Relaxed structures from a DFT study of interstitial B in a stack of amorphous HfO2 between TiN(001) electrodes with 5.2 more O per nm²

They can include metastable forms and reference structures, such as a clean host or a free molecule. Learned potentials proposed many of the starting structures, and made any amorphous part.

A periodic cell (BHf53N65O118Ti65), relaxed in r2SCAN:
302
Lattice="10.79 0 0 0 10.79 0 0.7237 -0.3621 28.615" pbc="T T T"
Ti 10.07 3.143 0.041
N 2.08 10.226 0.022
Ti 4.321 10.69 0.024
N 3.872 1.926 0.129
N 9.661 5.227 0.086
N 2.986 6.085 0.104
N 7.188 6.896 0.123
Ti 2.48 8.177 0.064
N 8.839 9.384 0.126
N 6.325 0.274 0.207
N 10.446 1.105 0.244
N 7.974 2.738 0.23
N 1.338 3.56 0.198
N 5.523 4.419 0.178
N 0.496 7.731 0.166
N 4.74 8.588 0.163
Ti 6.375 0.287 2.236
N 8.4 0.673 2.246
N 1.757 1.505 2.189
Ti 3.877 1.932 2.226
N 5.92 2.334 2.212
Ti 7.956 2.737 2.231
N 10.056 3.17 2.212
N 3.428 3.999 2.169
Ti 5.518 4.4 2.219
N 7.584 4.827 2.191
Ti 9.643 5.257 2.245
N 0.929 5.661 2.19
Ti 2.999 6.072 2.212
N 5.091 6.498 2.18
Ti 7.189 6.91 2.228
N 9.229 7.323 2.196
Ti 0.469 7.772 2.214
N 2.58 8.166 2.162
Ti 4.69 8.574 2.199
N 6.763 8.986 2.19
Ti 8.85 9.408 2.214
Ti 2.104 10.239 2.206
N 4.242 10.643 2.171
Ti 10.435 1.052 2.254
Ti 1.358 3.557 2.25
N 0.087 9.817 2.255
N 6.318 0.266 4.341
Ti 1.767 1.502 4.321
N 3.837 1.925 4.33
N 7.979 2.753 4.342
N 1.353 3.59 4.332
Ti 3.424 3.995 4.298
N 5.496 4.409 4.32
Ti 7.576 4.822 4.328
N 9.646 5.258 4.307
Ti 0.928 5.676 4.317
N 3.006 6.08 4.302
Ti 5.079 6.498 4.331
N 7.159 6.907 4.307
N 0.512 7.746 4.327
Ti 2.596 8.171 4.303
N 4.666 8.574 4.306
Ti 6.732 8.988 4.326
N 8.812 9.399 4.338
N 2.171 10.234 4.323
Ti 4.247 10.645 4.297
Ti 8.392 0.685 4.417
N 10.47 1.097 4.376
Ti 5.903 2.329 4.352
Ti 10.06 3.173 4.364
Ti 9.231 7.328 4.368
Ti 10.881 9.821 4.403
Ti 6.276 0.257 6.432
Ti 3.829 1.924 6.442
Ti 1.406 3.596 6.405
Ti 5.483 4.378 6.407
Ti 9.652 5.279 6.38
Ti 2.997 6.057 6.393
N 5.078 6.486 6.43
Ti 7.148 6.911 6.394
Ti 0.53 7.784 6.43
Ti 4.656 8.595 6.405
Ti 2.203 10.27 6.448
N 4.242 10.647 6.446
N 8.382 0.677 6.542
Ti 10.502 1.1 6.452
N 1.756 1.528 6.507
N 5.895 2.326 6.486
Ti 7.937 2.754 6.454
N 10.071 3.193 6.455
N 3.433 3.998 6.459
N 7.567 4.832 6.463
N 0.935 5.684 6.456
N 9.231 7.343 6.487
N 2.591 8.167 6.463
N 6.718 8.98 6.485
Ti 8.775 9.397 6.461
N 10.886 9.839 6.537
N 3 6.055 8.44
N 3.819 1.94 8.52
N 7.944 2.772 8.474
Ti 10.126 3.364 8.452
N 1.393 3.622 8.511
N 5.537 4.377 8.525
N 9.63 5.28 8.492
Ti 5.094 6.441 8.493
N 7.147 6.895 8.455
N 4.635 8.557 8.521
N 2.196 10.257 8.511
N 6.304 0.243 8.596
Ti 8.252 0.594 8.566
Ti 9.168 7.337 8.611
N 0.539 7.785 8.576
Ti 2.651 8.169 8.622
N 8.753 9.404 8.574
Ti 7.596 4.815 8.654
Ti 0.972 5.702 8.692
Ti 10.941 9.788 8.675
N 10.46 1.213 8.753
Ti 1.842 1.56 8.846
Ti 5.895 2.343 8.808
Ti 6.644 8.904 8.797
Ti 3.403 4.007 8.855
Ti 4.237 -0.092 9.003
B 9.856 1.741 10.042
O 5.037 6.163 10.345
O 10.057 3.038 10.412
O 0.639 5.742 10.484
O 2.643 7.968 10.501
O 0.294 9.793 10.549
O 8.887 0.938 10.58
O 5.713 2.444 10.62
O 3.691 3.865 10.649
O 7.664 4.848 10.58
O 9.324 7.353 10.558
O 6.376 8.515 10.614
O 4.181 0.197 10.715
O 1.898 1.481 10.728
Hf 5.75 4.464 11.272
Hf 0.632 7.814 11.274
Hf 9.627 5.206 11.566
Hf 4.374 7.608 11.583
Hf 3.827 2.002 11.933
Hf 7.959 8.366 11.903
Hf 1.097 0.147 12.109
O 7.388 10.345 12.348
Hf 8.512 1.202 12.636
O 7.409 2.766 12.62
O 5.512 6.098 12.714
O 10.883 6.516 12.701
O 9.744 8.886 12.681
O 1.624 9.059 12.661
O 8.338 6.419 12.8
O 3.011 6.776 12.855
O 10.541 1.292 13.021
O 4.93 3.63 12.998
O 10.078 4.019 13.012
O 4.566 8.976 13.001
O 2.477 3.395 13.059
O 2.653 0.785 13.166
O 5.053 1.118 13.575
O 7.059 8.248 13.749
Hf 3.417 5.115 13.904
Hf 6.123 10.07 14.031
Hf 0.738 3.258 14.11
Hf 9.76 7.446 14.143
Hf 2.848 8.58 14.263
Hf 6.334 2.735 14.4
Hf 6.663 6.269 14.425
O 7.556 0.976 14.512
O 7.424 4.439 14.69
O 1.631 4.922 14.947
O 0.815 7.776 14.966
Hf 3.365 0.924 15.194
O 4.938 5.206 15.234
O 4.414 9.841 15.254
O 1.903 10.092 15.258
O 8.582 6.437 15.547
O 3.223 6.985 15.491
O 9.273 8.871 15.521
O 1.734 2.071 15.569
O 10.188 3.296 15.77
O 10.111 0.633 15.867
O 4.799 2.37 15.86
O 6.845 9.886 16.029
O 6.215 7.281 16.189
Hf 11.027 9.539 16.295
O 7.41 2.677 16.421
Hf 8.731 4.486 16.362
Hf 1.387 6.449 16.53
Hf 8.221 0.679 16.564
Hf 11.176 1.979 17.131
Hf 4.582 6.373 17.085
Hf 7.905 8.19 17.061
O 3.561 0.416 17.203
O 10.514 5.472 17.171
Hf 5.097 9.801 17.318
O 0.639 8.002 17.53
Hf 5.701 2.733 17.682
O 4.03 8.223 17.689
O 0.803 0.048 17.848
O 9.001 9.871 17.772
O 6.472 0.766 17.914
O 5.79 4.739 17.852
O 2.746 5.782 17.876
O 9.38 1.665 18.135
O 8.435 4.295 18.331
O 8.21 6.668 18.314
O 6.518 8.83 18.5
O 1.74 2.215 18.62
Hf 2.654 0.412 19.039
Hf 9.983 5.867 19.095
O 4.536 2.035 19.218
O 4.936 6.461 19.374
O 4.567 10.228 19.445
Hf 10.098 10.483 19.431
O 10.7 3.927 19.451
O 6.832 2.828 19.637
Hf 6.888 5.468 19.597
Hf 8.901 2.844 19.86
O 9.689 8.386 19.883
Hf 6.296 0.656 19.991
Hf 2.93 6.102 20.009
O 0.933 6.537 20
O 1.325 9.898 19.986
O 2.954 4.101 20.136
O 8.327 0.656 20.333
Hf 5.265 8.346 20.262
O 10.603 1.506 20.487
Hf 1.29 2.953 20.631
O 8.687 5.059 20.624
O 7.153 7.278 20.599
O 3.075 8.011 20.78
O 2.681 1.334 20.86
Hf 4.469 3.033 21.01
Hf 0.788 8.313 21.085
O 5.672 4.644 21.329
O 6.442 9.751 21.266
Hf 8.498 8.472 21.613
O 10.171 9.9 21.591
O 5.539 1.436 21.743
O 8.915 2.877 21.968
O 0.594 4.306 22.042
O 2.994 5.907 22.136
O 9.885 7.136 22.131
O 5.228 7.409 22.159
Hf 9.588 0.964 22.369
O 3.893 9.989 22.416
O 3.027 2.997 22.544
Hf 9.441 4.989 22.658
Hf 2.738 0.812 22.87
O 0.716 1.414 22.994
O 1.412 8.365 23.026
O 8.146 10.315 22.961
Hf 3.483 7.859 23.074
Hf 5.825 -0.153 23.155
Hf 5.868 5.606 23.165
O 7.733 5.975 23.193
Hf 2.015 4.734 23.465
O 4.244 1.165 24.205
O 10.892 5.743 24.187
O 6.42 3.772 24.258
O 6.838 1.126 24.411
O 9.301 3.882 24.415
O 3.946 4.515 24.401
O 6.565 9.202 24.45
O 9.454 1.181 24.533
O 1.868 -0.035 24.57
O 2.413 6.612 24.611
O 4.963 6.807 24.57
O 9.65 8.838 24.6
O 4.012 9.082 24.692
Hf 11.22 7.721 24.762
O 1.226 3.359 24.852
Hf 4.874 2.834 25.115
Hf 8.301 10.174 25.125
Hf 11.409 1.468 25.216
Hf 7.928 2.627 25.253
Hf 10.495 4.623 25.952
Hf 5.574 8.279 25.953
Hf 3.666 5.786 26.072
Hf 2.942 9.935 26.114
O 1.217 8.837 26.364
O 6.235 2.53 26.576
O 10.162 6.677 26.561
O 10.239 -0.193 26.748
O 8.085 0.991 26.74
O 2.248 1.058 26.748
O 8.483 4.22 26.732
O 7.497 8.826 26.728
O 10.632 2.679 26.802
O 4.021 3.788 26.762
O 1.682 5.26 26.756
O 5.681 6.26 26.793
O 3.582 7.809 26.816
O 4.934 10.158 26.788
Ti 11.344 9.568 28.052
Ti 9.119 0.404 28.223
Ti 6.707 1.924 28.256
Ti 9.989 6.896 28.364
Ti 8.279 4.449 28.521
Ti 2.442 1.164 28.591
Ti 4.166 3.596 28.608
Ti 1.66 5.259 28.595
Ti 5.871 6.131 28.589
Ti 7.514 8.633 28.559

A periodic cell (BHf53N65O118Ti65), relaxed in r2SCAN:
302
Lattice="10.79 0 0 0 10.79 0 0.7237 -0.3621 28.615" pbc="T T T"
Ti 10.137 3.144 0.049
N 2.145 10.224 0.026
Ti 4.383 10.682 0.012
N 3.938 1.919 0.13
N 9.72 5.22 0.083
N 3.046 6.081 0.096
N 7.253 6.891 0.12
Ti 2.538 8.168 0.054
N 8.905 9.388 0.11
N 6.389 0.265 0.201
N 10.52 1.102 0.232
N 8.033 2.734 0.228
N 1.409 3.553 0.195
N 5.588 4.414 0.18
N 0.566 7.72 0.16
N 4.808 8.584 0.159
Ti 6.447 0.285 2.227
N 8.476 0.668 2.227
Ti 10.505 1.046 2.236
N 1.832 1.497 2.19
Ti 3.955 1.926 2.224
N 5.99 2.328 2.21
Ti 8.023 2.73 2.227
N 10.13 3.157 2.199
Ti 1.44 3.55 2.246
N 3.501 3.991 2.169
Ti 5.582 4.39 2.216
N 7.656 4.822 2.191
Ti 9.722 5.25 2.24
N 1.001 5.649 2.185
Ti 3.066 6.062 2.211
N 5.163 6.489 2.178
Ti 7.265 6.9 2.222
N 9.303 7.313 2.181
Ti 0.541 7.758 2.204
N 2.655 8.156 2.156
Ti 4.764 8.569 2.189
N 6.837 8.978 2.189
Ti 8.925 9.396 2.201
N 0.161 9.808 2.249
Ti 2.18 10.23 2.2
N 4.315 10.636 2.18
N 6.405 0.266 4.326
Ti 1.838 1.503 4.324
N 3.917 1.918 4.331
Ti 5.988 2.33 4.347
N 8.065 2.747 4.34
Ti 10.143 3.166 4.313
N 1.428 3.577 4.345
Ti 3.5 3.986 4.301
N 5.576 4.401 4.327
Ti 7.661 4.806 4.334
N 9.726 5.235 4.319
Ti 1.004 5.642 4.309
N 3.086 6.064 4.304
Ti 5.164 6.484 4.322
N 7.24 6.895 4.294
Ti 9.313 7.31 4.35
N 0.593 7.728 4.318
Ti 2.677 8.15 4.307
N 4.745 8.562 4.281
N 8.898 9.393 4.319
N 2.252 10.223 4.302
Ti 4.326 10.636 4.319
Ti 8.485 0.685 4.39
N 10.556 1.091 4.351
Ti 6.817 8.987 4.355
Ti 0.177 9.813 4.398
Ti 6.402 0.318 6.431
Ti 3.918 1.945 6.447
Ti 8.069 2.753 6.441
Ti 1.442 3.572 6.443
Ti 5.57 4.365 6.424
Ti 9.757 5.201 6.407
Ti 3.075 6.013 6.398
N 5.165 6.468 6.431
Ti 7.253 6.867 6.377
Ti 0.62 7.711 6.428
N 2.676 8.14 6.436
Ti 4.737 8.559 6.374
N 6.822 8.982 6.432
Ti 8.909 9.414 6.449
Ti 2.259 10.255 6.41
N 8.495 0.691 6.516
Ti 10.574 1.14 6.459
N 1.852 1.516 6.501
N 5.992 2.34 6.486
N 10.153 3.168 6.462
N 3.505 3.985 6.478
N 7.656 4.814 6.473
N 1.017 5.642 6.468
N 9.323 7.312 6.463
N 0.195 9.816 6.493
N 4.335 10.643 6.485
N 7.247 6.905 8.447
Ti 6.748 8.955 8.441
N 6.425 0.296 8.482
N 3.917 1.916 8.521
N 8.058 2.746 8.542
N 9.717 5.25 8.483
N 3.082 6.029 8.464
Ti 5.201 6.483 8.523
Ti 9.281 7.259 8.53
N 0.632 7.733 8.529
Ti 2.736 8.131 8.534
N 4.747 8.545 8.463
Ti 0.261 9.837 8.543
N 2.286 10.227 8.512
Ti 8.488 0.766 8.627
N 10.599 1.114 8.56
N 1.461 3.578 8.577
N 5.599 4.387 8.552
N 8.88 9.391 8.575
Ti 7.674 4.806 8.668
Ti 4.33 10.623 8.664
Ti 1.878 1.521 8.787
Ti 3.481 4.013 8.849
Ti 1.02 5.636 8.758
Ti 5.965 2.312 8.857
Ti 10.148 3.193 8.941
O 5.231 6.346 10.406
O 2.727 8.058 10.441
O 9.422 7.417 10.49
O 6.663 9.093 10.496
O 8.639 0.573 10.61
O 5.717 2.47 10.649
O 9.979 3.478 10.618
O 7.629 4.877 10.572
O 0.761 5.777 10.558
O 10.913 9.686 10.558
O 4.75 10.576 10.623
O 2.09 1.391 10.713
O 3.732 3.98 10.671
Hf 8.739 9.314 10.843
B 5.965 10.178 11.083
Hf 0.831 7.742 11.233
Hf 5.738 4.508 11.282
Hf 9.481 5.338 11.685
Hf 4.212 7.519 11.704
Hf 1.004 0.257 12.036
Hf 3.728 2.149 12.116
O 6.636 -0.114 12.176
Hf 8.457 1.15 12.596
O 1.496 9.181 12.632
O 7.48 2.782 12.703
O 2.667 6.788 12.742
O 10.555 6.919 12.684
O 9.233 9.561 12.73
O 10.475 1.466 12.942
O 5.182 6.072 12.852
O 8.101 6.255 12.915
O 4.949 3.641 13.023
O 4.443 8.944 13.011
O 2.455 3.438 13.093
O 2.505 0.836 13.193
O 10.095 4.297 13.181
O 4.865 1.196 13.676
Hf 3.326 5.197 13.933
Hf 9.194 7.771 13.938
O 7.027 8.285 13.886
Hf 0.627 3.281 14.143
Hf 5.998 9.97 14.104
Hf 2.615 8.675 14.301
O 7.476 0.816 14.429
Hf 6.306 2.665 14.427
Hf 6.525 6.298 14.453
O 7.222 4.46 14.807
O 1.543 4.948 14.948
O 0.61 7.914 14.956
Hf 3.285 0.971 15.262
O 4.751 5.226 15.32
O 4.288 9.843 15.259
O 1.789 10.162 15.338
O 3.073 7.029 15.402
O 9.061 9.012 15.546
O 1.678 2.132 15.613
O 8.463 6.541 15.555
O 10.097 3.28 15.764
O 10.044 0.651 15.866
O 4.759 2.384 15.925
O 6.691 9.897 16.106
O 6.076 7.281 16.243
Hf 8.659 4.529 16.329
Hf 10.874 9.526 16.319
O 7.374 2.587 16.362
Hf 1.21 6.497 16.423
Hf 8.151 0.613 16.559
Hf 11.086 1.983 17.145
O 10.412 5.449 17.127
Hf 4.438 6.366 17.107
Hf 7.786 8.178 17.069
O 3.491 0.431 17.236
Hf 4.987 9.791 17.364
O 11.162 7.945 17.549
Hf 5.694 2.738 17.705
O 3.876 8.238 17.662
O 2.567 5.863 17.848
O 8.913 9.86 17.814
O 0.715 0.046 17.866
O 5.693 4.747 17.884
O 6.441 0.771 17.971
O 9.3 1.646 18.153
O 8.325 4.278 18.281
O 8.136 6.674 18.327
O 6.403 8.808 18.535
O 1.685 2.219 18.608
Hf 9.936 5.918 19.048
Hf 2.571 0.409 19.058
O 4.497 2.042 19.223
O 10.638 3.946 19.398
O 4.838 6.483 19.371
Hf 10.026 10.493 19.448
O 4.489 10.23 19.474
Hf 6.825 5.48 19.596
O 6.77 2.857 19.699
Hf 8.842 2.865 19.851
O 9.605 8.396 19.916
Hf 6.235 0.659 20.028
Hf 2.839 6.128 19.993
O 0.844 6.559 20.034
O 1.257 9.891 19.992
O 2.917 4.127 20.125
Hf 5.198 8.351 20.292
O 8.268 0.679 20.374
O 10.551 1.53 20.489
Hf 1.238 2.986 20.57
O 8.659 5.084 20.588
O 7.084 7.279 20.617
O 3.012 8.018 20.801
O 2.604 1.361 20.854
Hf 4.442 3.053 20.999
Hf 0.715 8.326 21.12
O 5.631 4.671 21.332
O 6.381 9.756 21.305
Hf 8.433 8.477 21.631
O 10.121 9.917 21.604
O 5.451 1.434 21.777
O 8.88 2.913 21.966
O 0.573 4.307 22.026
O 2.945 5.917 22.132
O 9.837 7.161 22.168
O 5.181 7.417 22.179
Hf 9.545 0.987 22.364
O 3.816 10.001 22.405
O 3.025 3.005 22.554
Hf 9.424 5.004 22.642
Hf 2.696 0.842 22.857
O 0.677 1.39 23.017
O 1.374 8.37 23.048
O 8.124 10.337 22.976
Hf 3.436 7.862 23.072
Hf 5.739 -0.175 23.207
Hf 5.849 5.609 23.166
O 7.711 5.983 23.186
Hf 2.005 4.722 23.454
O 4.193 1.149 24.237
O 6.419 3.78 24.25
O 10.906 5.74 24.178
O 6.771 1.143 24.427
O 9.293 3.904 24.408
O 3.946 4.511 24.397
O 6.598 9.179 24.442
O 9.421 1.205 24.533
O 1.862 -0.048 24.574
O 2.422 6.629 24.622
O 4.968 6.804 24.586
O 9.666 8.857 24.632
O 4.09 9.12 24.655
O 1.212 3.342 24.842
Hf 11.218 7.713 24.787
Hf 4.886 2.817 25.104
Hf 8.302 10.182 25.108
Hf 11.391 1.435 25.223
Hf 7.922 2.642 25.235
Hf 10.522 4.604 25.937
Hf 5.614 8.266 25.951
Hf 3.698 5.785 26.06
Hf 2.989 9.948 26.084
O 1.263 8.847 26.37
O 6.255 2.542 26.577
O 10.209 6.667 26.563
O 10.3 -0.145 26.729
O 8.103 1 26.743
O 2.313 1.056 26.742
O 8.517 4.203 26.732
O 1.723 5.245 26.749
O 7.538 8.82 26.719
O 10.676 2.677 26.811
O 4.062 3.787 26.757
O 5.728 6.255 26.791
O 3.627 7.822 26.8
O 4.986 10.158 26.783
Ti 11.407 9.577 28.046
Ti 9.178 0.416 28.21
Ti 6.767 1.916 28.236
Ti 10.053 6.884 28.373
Ti 8.341 4.439 28.519
Ti 7.579 8.628 28.538
Ti 2.509 1.161 28.575
Ti 4.227 3.592 28.596
Ti 1.724 5.249 28.584
Ti 5.935 6.123 28.583

A periodic cell (BHf53N65O118Ti65), relaxed in r2SCAN:
302
Lattice="10.79 0 0 0 10.79 0 0.7237 -0.3621 28.615" pbc="T T T"
Ti 3.49 3.976 0.013
N 2.129 10.242 0.032
Ti 4.361 10.698 0.033
N 3.925 1.94 0.137
Ti 10.125 3.164 0.065
N 9.701 5.241 0.096
N 3.031 6.101 0.123
N 7.234 6.911 0.135
Ti 2.523 8.176 0.072
N 8.885 9.411 0.111
N 6.375 0.286 0.209
N 10.509 1.126 0.242
N 8.016 2.753 0.238
N 1.394 3.574 0.211
N 5.574 4.435 0.197
N 0.55 7.734 0.173
N 4.792 8.597 0.18
Ti 6.424 0.309 2.24
N 8.458 0.693 2.243
Ti 10.491 1.073 2.25
N 1.819 1.521 2.203
Ti 3.939 1.947 2.236
N 5.973 2.354 2.237
Ti 8.007 2.755 2.242
N 10.113 3.182 2.216
N 3.487 4.018 2.194
Ti 5.57 4.418 2.239
N 7.638 4.845 2.216
N 0.986 5.67 2.208
Ti 3.054 6.09 2.235
N 5.146 6.513 2.212
Ti 7.248 6.925 2.239
N 9.286 7.337 2.197
Ti 0.525 7.776 2.224
N 2.641 8.178 2.181
Ti 4.752 8.593 2.209
N 6.817 9.002 2.205
Ti 8.908 9.418 2.216
N 0.146 9.829 2.245
Ti 2.168 10.25 2.214
N 4.301 10.658 2.183
Ti 1.42 3.577 2.267
Ti 9.701 5.27 2.257
N 6.384 0.294 4.342
Ti 1.83 1.525 4.343
Ti 10.129 3.185 4.331
Ti 3.486 4.019 4.325
N 9.714 5.261 4.336
Ti 1 5.673 4.34
N 3.073 6.094 4.345
N 7.224 6.927 4.322
N 0.582 7.754 4.338
Ti 2.66 8.175 4.34
N 4.729 8.594 4.328
N 8.883 9.418 4.317
N 2.237 10.247 4.331
Ti 4.301 10.666 4.302
Ti 8.462 0.707 4.408
N 10.541 1.113 4.357
N 3.899 1.947 4.352
Ti 5.963 2.359 4.387
N 8.045 2.774 4.353
N 1.415 3.602 4.363
N 5.559 4.436 4.359
Ti 7.638 4.846 4.373
Ti 5.146 6.519 4.376
Ti 9.302 7.333 4.366
Ti 6.799 9.013 4.376
Ti 0.169 9.838 4.377
Ti 6.339 0.322 6.444
Ti 10.566 1.145 6.45
Ti 9.744 5.216 6.432
Ti 7.232 6.933 6.426
Ti 0.608 7.753 6.447
Ti 4.709 8.625 6.445
Ti 8.905 9.446 6.423
N 8.467 0.714 6.512
N 1.833 1.539 6.517
Ti 3.89 1.952 6.485
N 5.966 2.371 6.526
Ti 8.051 2.778 6.452
N 10.139 3.18 6.492
Ti 1.438 3.601 6.454
N 3.495 4.023 6.504
Ti 5.547 4.416 6.467
N 7.639 4.853 6.501
N 1.012 5.671 6.494
Ti 3.084 6.067 6.459
N 5.158 6.525 6.506
N 9.313 7.341 6.464
N 2.662 8.172 6.499
N 6.805 9.024 6.482
N 0.185 9.84 6.501
Ti 2.267 10.273 6.461
N 4.311 10.674 6.457
N 6.369 0.312 8.536
N 3.88 1.963 8.531
N 8.029 2.774 8.534
N 9.711 5.21 8.476
N 3.102 6.075 8.54
N 7.269 6.983 8.501
Ti 9.288 7.37 8.515
Ti 6.814 9.083 8.524
N 8.911 9.423 8.477
N 2.269 10.25 8.524
Ti 8.485 0.718 8.584
N 10.555 1.125 8.561
N 1.434 3.598 8.589
N 5.601 4.466 8.644
Ti 7.686 4.834 8.604
Ti 5.233 6.569 8.586
N 0.58 7.757 8.562
Ti 2.679 8.171 8.632
N 4.734 8.629 8.588
Ti 0.988 5.61 8.732
Ti 10.952 9.862 8.66
Ti 1.849 1.568 8.785
Ti 5.959 2.321 8.763
Ti 10.105 3.139 8.846
Ti 3.505 4.083 8.915
Ti 4.304 -0.115 8.997
O 0.687 5.674 10.532
O 9.353 7.09 10.452
O 2.508 7.934 10.548
O 11.013 9.764 10.532
O 8.399 0.608 10.635
O 5.659 2.399 10.607
O 9.812 3.148 10.635
O 7.692 5.074 10.594
O 5.613 6.718 10.572
O 7.106 9.285 10.61
O 4.275 0.144 10.725
O 1.992 1.48 10.703
O 3.783 4.092 10.723
B 7.589 10.433 11.215
Hf 5.868 4.322 11.349
Hf 0.457 7.755 11.268
Hf 7.609 7.422 11.453
Hf 9.662 5.017 11.576
Hf 4.053 7.385 11.703
Hf 3.805 1.901 11.881
Hf 1.1 0.136 12.009
O 9.257 8.533 12.386
O 7.294 -0.046 12.498
Hf 8.704 1.819 12.465
O 7.229 3.164 12.466
O 10.759 6.384 12.734
O 1.32 9.015 12.702
O 5.205 5.825 12.792
O 8.207 6.083 12.868
O 4.285 8.88 12.908
O 10.614 1.259 12.959
O 2.331 3.27 13.004
O 4.81 3.423 13.04
O 2.765 6.632 12.998
O 2.698 0.641 13.12
O 9.831 3.714 13.1
O 6.761 8.06 13.343
O 5.088 0.98 13.634
Hf 3.388 4.897 13.813
Hf 5.932 9.873 13.882
Hf 9.528 7.45 14.002
Hf 0.681 3.214 14.183
Hf 2.612 8.56 14.302
O 7.952 1.472 14.357
Hf 6.304 2.665 14.396
Hf 6.443 6.258 14.481
O 7.165 4.442 14.832
O 0.626 7.757 14.936
O 1.616 4.869 14.953
Hf 3.323 0.869 15.172
O 4.301 9.739 15.212
O 4.691 5.334 15.297
O 1.789 10.103 15.28
O 9.124 8.893 15.388
O 8.376 6.472 15.515
O 1.696 2.04 15.553
O 3.054 7.23 15.719
O 10.115 0.642 15.828
O 4.735 2.386 15.815
O 10.123 3.299 15.832
O 6.776 10.064 15.768
O 6.049 7.448 16.142
Hf 10.878 9.51 16.261
Hf 8.216 0.739 16.427
Hf 8.626 4.498 16.377
O 7.342 2.654 16.471
Hf 1.268 6.452 16.489
Hf 7.861 8.175 17.02
Hf 11.137 1.958 17.148
O 10.388 5.477 17.136
O 3.539 0.389 17.169
Hf 4.443 6.426 17.159
Hf 5.093 9.809 17.246
O 0.47 7.973 17.513
O 8.983 9.862 17.65
Hf 5.624 2.73 17.657
O 0.755 0.017 17.825
O 6.394 0.733 17.849
O 5.732 4.751 17.809
O 2.625 5.814 17.896
O 4.067 8.266 17.935
O 9.334 1.632 18.104
O 8.141 6.647 18.245
O 8.373 4.281 18.333
O 6.539 8.887 18.427
O 1.715 2.183 18.613
Hf 2.613 0.372 19.025
Hf 9.917 5.862 19.073
O 4.482 2.033 19.197
O 10.657 3.911 19.421
O 4.85 6.391 19.395
O 4.541 10.254 19.432
Hf 10.045 10.464 19.381
O 6.788 2.795 19.596
Hf 6.816 5.435 19.588
Hf 8.857 2.821 19.839
O 9.592 8.401 19.834
Hf 6.257 0.638 19.941
Hf 2.837 6.085 20.034
O 0.843 6.536 20.015
O 1.268 9.876 19.965
O 2.899 4.083 20.127
Hf 5.176 8.332 20.172
O 8.287 0.623 20.288
O 10.559 1.486 20.457
O 7.072 7.261 20.521
Hf 1.246 2.931 20.627
O 8.637 5.053 20.605
O 2.638 1.305 20.846
O 3.01 8.003 20.78
Hf 4.42 3.005 20.996
Hf 0.714 8.314 21.097
O 6.391 9.714 21.224
O 5.639 4.606 21.308
Hf 8.407 8.488 21.544
O 10.118 9.886 21.562
O 5.509 1.413 21.713
O 8.88 2.859 21.941
O 0.558 4.3 22.03
O 2.959 5.893 22.139
O 9.794 7.149 22.097
O 5.174 7.395 22.12
Hf 9.563 0.952 22.347
O 3.853 9.982 22.41
O 2.978 2.982 22.524
Hf 9.407 5.007 22.641
Hf 2.705 0.808 22.866
O 8.106 10.315 22.928
O 0.686 1.384 22.978
O 1.371 8.351 23.023
Hf 5.796 -0.162 23.129
Hf 5.817 5.598 23.136
Hf 3.453 7.864 23.058
O 7.679 5.958 23.163
Hf 1.978 4.726 23.467
O 4.229 1.167 24.187
O 6.39 3.76 24.247
O 10.875 5.757 24.171
O 6.817 1.111 24.406
O 9.275 3.901 24.402
O 3.913 4.496 24.396
O 6.562 9.19 24.426
O 9.431 1.186 24.512
O 1.86 -0.034 24.583
O 2.404 6.618 24.616
O 4.957 6.795 24.566
O 9.666 8.873 24.621
O 4.019 9.082 24.681
O 1.189 3.347 24.836
Hf 11.216 7.729 24.799
Hf 4.859 2.825 25.124
Hf 8.276 10.182 25.101
Hf 11.38 1.44 25.236
Hf 7.911 2.63 25.23
Hf 10.498 4.616 25.943
Hf 5.587 8.275 25.941
Hf 3.677 5.789 26.064
Hf 2.972 9.945 26.114
O 1.245 8.849 26.383
O 6.246 2.531 26.572
O 10.196 6.679 26.565
O 10.317 -0.121 26.737
O 8.109 1.002 26.733
O 2.314 1.08 26.744
O 8.504 4.216 26.734
O 7.512 8.838 26.715
O 10.668 2.693 26.817
O 4.058 3.811 26.775
O 1.707 5.253 26.758
O 5.707 6.272 26.798
O 3.609 7.814 26.821
O 4.965 10.154 26.788
Ti 11.394 9.595 28.068
Ti 9.172 0.436 28.213
Ti 6.749 1.928 28.246
Ti 10.04 6.903 28.38
Ti 8.323 4.456 28.523
Ti 7.564 8.655 28.543
Ti 2.495 1.185 28.58
Ti 1.707 5.268 28.599
Ti 5.917 6.151 28.592
